Relaxed crystal structures

ZrBi2 (Pnnm), relaxed in r2SCAN:
{"group": "Pnnm", "cell": {"a": 10.358, "b": 15.607, "c": 4.049}, "sites": [["Zr", "4g", 0.0208, 0.2487, 0], ["Zr", "4g", 0.1637, 0.5061, 0], ["Bi", "4g", 0.1226, 0.0571, 0], ["Bi", "4g", 0.2678, 0.6994, 0], ["Bi", "4g", 0.3437, 0.3475, 0], ["Bi", "4g", 0.4874, 0.8945, 0]]}

ZrCrSi (Pnma), no spin, relaxed in r2SCAN:
{"group": "Pnma", "cell": {"a": 6.75, "b": 3.474, "c": 7.902}, "sites": [["Zr", "4c", 0.043, 0.25, 0.1699], ["Cr", "4c", 0.1214, 0.25, 0.5575], ["Si", "4c", 0.2599, 0.25, 0.868]]}
